Relaxed structures: Fm-3m HfN(100) on P4/mmm TiAlN2(001) [rock salt (100)]

4 cells of HfN(100) on 5 of TiAlN2(001), with [01-1] along [120]; the film is strained by +2.4% and +2.4% in the plane and −0.5% along its normal. The learned potential PET-MAD placed the film on the substrate, for up to three pairs of terminations. DFT then relaxed up to 6 Å on each side of the interface, with the rest of the substrate held and the rest of the film rigid, and the same atoms of each slab alone.

The strained slab of Fm-3m HfN(100) alone (24 Hf and 24 N atoms), relaxed in r2SCAN+rVV10:
48
Lattice="2.9234 5.8468 0 -5.8468 2.9234 0 0 0 25.6" pbc="T T F"
N -1.551 2.966 7.157
N -4.474 4.427 7.157
N -0.089 5.889 7.157
N -3.013 7.351 7.157
Hf -0.82 0.773 7.328
Hf -3.744 2.235 7.328
Hf 0.641 3.697 7.328
Hf -2.282 5.158 7.328
N -0.82 0.773 9.413
N -3.743 2.235 9.413
N 0.642 3.697 9.413
N -2.282 5.159 9.414
Hf -1.551 2.966 9.488
Hf -4.474 4.428 9.488
Hf -0.089 5.889 9.488
Hf -3.013 7.351 9.488
Hf -0.819 0.774 11.647
Hf -3.743 2.236 11.647
Hf 0.642 3.697 11.647
Hf -2.281 5.159 11.647
N -1.55 2.966 11.732
N -4.474 4.428 11.732
N -0.089 5.89 11.732
N -3.012 7.351 11.732
N -0.819 0.774 13.915
N -3.743 2.236 13.915
Hf -1.55 2.967 13.915
N 0.642 3.697 13.915
Hf -4.474 4.428 13.915
N -2.281 5.159 13.915
Hf -0.088 5.89 13.915
Hf -3.012 7.352 13.915
Hf -0.818 0.774 16.152
Hf -3.742 2.236 16.152
N -1.548 2.966 16.178
Hf 0.644 3.698 16.152
N -4.471 4.427 16.178
Hf -2.28 5.16 16.152
N -0.086 5.889 16.178
N -3.01 7.351 16.178
Hf -1.548 2.966 18.293
Hf -4.471 4.428 18.293
Hf -0.086 5.89 18.293
Hf -3.01 7.351 18.293
N -0.816 0.773 18.472
N -3.74 2.235 18.472
N 0.645 3.696 18.472
N -2.278 5.158 18.472

The interface (15 Al, 24 Hf, 54 N and 15 Ti atoms), relaxed in r2SCAN+rVV10:
108
Lattice="2.9234 5.8468 0 -5.8468 2.9234 0 0 0 38.4" pbc="T T F"
Ti -1.467 1.46 7.118
N -2.929 2.923 7.068
N -0.005 2.923 7.068
Ti -4.39 4.384 7.118
Ti -1.467 4.384 7.118
Ti 1.457 4.384 7.118
N -2.929 5.846 7.068
N -0.005 5.846 7.068
N 2.918 5.846 7.068
Ti -1.467 7.307 7.118
Al 0 0 9.125
N -1.463 1.462 9.125
Al -2.923 2.924 9.125
Al 0 2.923 9.125
N -4.386 4.385 9.125
N -1.463 4.385 9.125
N 1.461 4.385 9.125
Al -2.923 5.847 9.125
Al 0 5.847 9.125
N -1.463 7.309 9.125
N 0 0 11.205
Ti -1.462 1.462 11.205
N -2.923 2.923 11.205
N 0 2.923 11.205
Ti -4.385 4.385 11.205
Ti -1.462 4.385 11.205
Ti 1.462 4.385 11.205
N -2.923 5.847 11.205
N 0 5.847 11.205
Ti -1.462 7.308 11.205
N -1.462 1.462 13.272
Al -5.833 2.924 13.319
Al -2.937 2.922 13.319
Al -0.001 2.937 13.319
N -4.388 4.388 13.301
N -1.464 4.381 13.301
N 1.465 4.387 13.301
Al -2.923 5.846 13.289
Al 0.001 5.833 13.318
N -1.459 7.305 13.301
N -2.923 5.846 15.35
Ti -1.461 1.461 15.362
N -5.82 2.938 15.389
N -2.95 2.908 15.386
N -0.015 2.95 15.388
Ti 1.522 4.347 15.43
Ti -4.348 4.445 15.43
Ti -1.521 4.422 15.429
N 0.016 5.819 15.387
Ti -1.499 7.248 15.429
Al 0.008 0.119 17.406
N -1.461 1.461 17.353
Al -2.935 2.804 17.399
Al -0.119 2.933 17.405
Al 0.12 5.838 17.401
N -1.574 4.289 17.611
N -4.479 4.493 17.611
N 1.572 4.48 17.609
N -1.366 7.195 17.61
Al -2.92 5.846 17.876
N -2.917 5.842 19.908
Hf 0.743 2.018 20.042
Hf -2.018 3.652 20.046
Hf 2.033 5.104 20.046
N -1.456 1.455 20.148
Hf -0.728 6.737 20.05
N -4.37 2.918 20.153
N 0.008 4.379 20.153
N 0.736 2.174 22.24
N -2.171 3.643 22.24
N 2.191 5.113 22.241
N -0.717 6.582 22.241
Hf -1.451 1.454 22.326
Hf -4.374 2.917 22.317
Hf 0.009 4.377 22.317
Hf -2.915 5.84 22.313
Hf 0.78 2.188 24.51
Hf -2.186 3.685 24.51
Hf 2.207 5.07 24.51
Hf -0.759 6.566 24.51
N -1.451 1.454 24.574
N -4.375 2.915 24.561
N 0.011 4.377 24.561
N -2.913 5.839 24.55
Hf -1.45 1.453 26.762
N 0.742 2.184 26.762
Hf -4.374 2.915 26.762
N -2.181 3.646 26.762
Hf 0.011 4.376 26.762
N 2.204 5.107 26.762
Hf -2.912 5.838 26.762
N -0.719 6.569 26.762
N -1.448 1.452 29.025
Hf 0.743 2.184 28.998
N -4.372 2.914 29.025
Hf -2.18 3.646 28.998
N 0.013 4.375 29.025
Hf 2.205 5.108 28.998
N -2.91 5.837 29.025
Hf -0.718 6.569 28.998
Hf -1.448 1.453 31.14
Hf -4.371 2.914 31.14
Hf 0.014 4.376 31.14
Hf -2.91 5.838 31.14
N 0.745 2.183 31.319
N -2.178 3.644 31.319
N 2.207 5.106 31.319
N -0.717 6.568 31.319
